Relaxed structures: Zn0.625Cd0.375Se/MgS0.375Se0.625 on Zn0.625Cd0.375Se(001)

Each layer is strained to the substrate's lattice, and an alloy is one quasirandom cell.

Bulk MgS0.375Se0.625, strained in its (001) plane (16 Mg, 6 S and 10 Se atoms), relaxed in r2SCAN+rVV10:
32
Lattice="8.235 0 0 0 8.235 0 0 0 11.6564" pbc="T T T"
Mg 0.061 0.002 0.815
Mg 4.059 0.061 0.754
Mg 0.061 4.117 0.815
Mg 4.059 4.057 0.754
S 2.08 0.026 2.222
Se 6.158 0.021 2.223
S 2.081 4.092 2.223
Se 6.158 4.098 2.223
Mg 2.058 2.059 3.64
Mg 2.126 6.176 3.553
Mg 6.118 6.177 3.694
Mg 6.176 2.06 3.751
S 0.026 2.057 5.066
S 4.09 2.059 5.055
Se 0.038 6.176 5.064
S 4.086 6.176 5.054
Mg 4.111 0 6.416
Mg 4.112 4.116 6.416
Mg 0.003 0.063 6.51
Mg 0.004 4.052 6.508
Se 2.086 0.022 7.979
Se 6.146 0.022 7.975
Se 2.086 4.095 7.978
Se 6.148 4.095 7.974
Mg 2.12 2.059 9.519
Mg 6.105 2.059 9.533
Mg 2.06 6.176 9.453
Mg 6.175 6.176 9.463
Se 0.009 2.059 10.961
S 4.1 2.059 10.972
Se 0.012 6.177 10.966
Se 4.106 6.176 10.973

A superlattice of the two layers (7 Cd, 24 Mg, 11 S, 37 Se and 17 Zn atoms), relaxed in r2SCAN:
96
Lattice="8.235 0 0 0 8.235 0 0 0 34.9457" pbc="T T T"
Zn 4.105 0.013 0.644
Zn 0.012 0.049 0.674
Zn 0.012 4.065 0.68
Cd 4.115 4.122 0.675
Se 2.063 0.011 2.048
Se 6.172 0.009 2.049
Se 1.948 4.107 2.173
Se 6.294 4.109 2.177
Zn 2.032 2.021 3.488
Zn 6.207 2.02 3.509
Zn 2.024 6.213 3.46
Zn 6.213 6.214 3.493
Se 4.101 2.054 4.811
Se 4.099 6.177 4.788
Se 0.023 1.942 4.921
Se 0.026 6.288 4.911
Cd 0.059 4.118 6.436
Zn 0.045 8.228 6.436
Cd 4.039 4.123 6.453
Cd 4.037 8.225 6.462
Se 6.284 8.23 7.838
Se 6.172 4.116 7.979
Se 1.921 8.231 8.072
Se 2.044 4.117 8.209
Zn 2.016 2.019 9.546
Cd 6.229 2.007 9.534
Zn 2.015 6.212 9.547
Cd 6.229 6.222 9.538
Se 4.018 1.926 10.973
Se 4.018 6.304 10.973
Se 0.105 2.052 11.12
Se 0.105 6.177 11.119
Cd 4.098 4.115 12.447
Zn 0.039 4.116 12.505
Zn 0.033 8.231 12.508
Zn 4.083 8.232 12.493
Se 6.277 4.118 13.949
Se 2.061 8.23 13.921
Se 6.175 8.233 13.863
Se 1.973 4.119 14.002
Zn 2.036 2.034 15.316
Zn 6.203 2.035 15.304
Zn 2.043 6.197 15.331
Zn 6.201 6.199 15.309
Se 0.007 2.036 16.723
Se 4.115 2.054 16.66
Se 0.007 6.198 16.729
Se 4.118 6.18 16.681
Mg 4.06 0.014 18.208
Mg 0.063 4.116 18.234
Mg 4.061 4.104 18.198
Mg 0.063 0.001 18.271
S 2.083 0.013 19.683
Se 6.158 0.015 19.684
S 2.076 4.105 19.666
Se 6.165 4.104 19.669
Mg 2.121 6.173 21.042
Mg 2.067 2.062 21.093
Mg 6.175 2.063 21.211
Mg 6.119 6.173 21.162
S 0.031 2.06 22.524
S 4.091 2.061 22.528
Se 0.033 6.176 22.549
S 4.089 6.176 22.535
Mg 4.108 0.004 23.911
Mg 4.108 4.115 23.91
Mg 0.01 0.075 23.988
Mg 0.01 4.043 23.986
Se 2.084 0.025 25.478
Se 6.152 0.026 25.473
Se 2.085 4.095 25.472
Se 6.151 4.094 25.468
Mg 2.131 2.064 27.027
Mg 2.065 6.174 26.958
Mg 6.171 6.175 26.978
Mg 6.102 2.064 27.051
Se 0.016 2.074 28.48
S 4.1 2.065 28.499
Se 0.016 6.165 28.487
Se 4.103 6.173 28.505
Mg 0.069 0.006 29.986
Mg 4.055 0.072 29.95
Mg 4.053 4.048 29.968
Mg 0.064 4.115 30.035
S 2.067 0.029 31.412
Se 6.175 0.03 31.399
S 2.081 4.094 31.457
Se 6.153 4.093 31.453
Mg 2.12 6.199 32.778
Mg 2.045 2.04 32.867
Mg 6.117 6.203 32.892
Mg 6.194 2.036 32.979
S 4.093 1.954 34.241
S 4.09 6.294 34.243
S 0.027 2.06 34.322
Se 0.028 6.172 34.292
